Relaxed crystal structures

SmMn6Sn4Ge2 (P6/mmm), relaxed in r2SCAN:
{"group": "P6/mmm", "cell": {"a": 5.569, "c": 8.801}, "sites": [["Sm", "1a", 0, 0, 0], ["Mn", "6i", 0.5, 0, 0.2311], ["Sn", "2d", "1/3", "2/3", 0.5], ["Sn", "2e", 0, 0, 0.339], ["Ge", "2c", "1/3", "2/3", 0]]}

ZrMn6Ga2Sn4 (P6/mmm), relaxed in r2SCAN:
{"group": "P6/mmm", "cell": {"a": 5.509, "c": 8.884}, "sites": [["Zr", "1a", 0, 0, 0], ["Mn", "6i", 0.5, 0, 0.2562], ["Ga", "2d", "1/3", "2/3", 0.5], ["Sn", "2c", "1/3", "2/3", 0], ["Sn", "2e", 0, 0, 0.3354]]}

ThMn6Ga2Sn4 (P6/mmm), relaxed in r2SCAN:
{"group": "P6/mmm", "cell": {"a": 5.639, "c": 8.975}, "sites": [["Th", "1a", 0, 0, 0], ["Mn", "6i", 0.5, 0, 0.2306], ["Ga", "2c", "1/3", "2/3", 0], ["Sn", "2d", "1/3", "2/3", 0.5], ["Sn", "2e", 0, 0, 0.3423]]}

TbMn6Sn4Ge2 (P6/mmm), relaxed in r2SCAN:
{"group": "P6/mmm", "cell": {"a": 5.528, "c": 8.801}, "sites": [["Tb", "1a", 0, 0, 0], ["Mn", "6i", 0.5, 0, 0.2306], ["Sn", "2d", "1/3", "2/3", 0.5], ["Sn", "2e", 0, 0, 0.3378], ["Ge", "2c", "1/3", "2/3", 0]]}

ScMn6Sn4Ge2 (P6/mmm), relaxed in r2SCAN:
{"group": "P6/mmm", "cell": {"a": 5.474, "c": 8.677}, "sites": [["Sc", "1a", 0, 0, 0], ["Mn", "6i", 0.5, 0, 0.2296], ["Sn", "2d", "1/3", "2/3", 0.5], ["Sn", "2e", 0, 0, 0.3315], ["Ge", "2c", "1/3", "2/3", 0]]}

LuMn6Sn6 (P6/mmm), relaxed in r2SCAN:
{"group": "P6/mmm", "cell": {"a": 5.612, "c": 9.073}, "sites": [["Lu", "1a", 0, 0, 0], ["Mn", "6i", 0.5, 0, 0.2467], ["Sn", "2c", "1/3", "2/3", 0], ["Sn", "2d", "1/3", "2/3", 0.5], ["Sn", "2e", 0, 0, 0.3365]]}
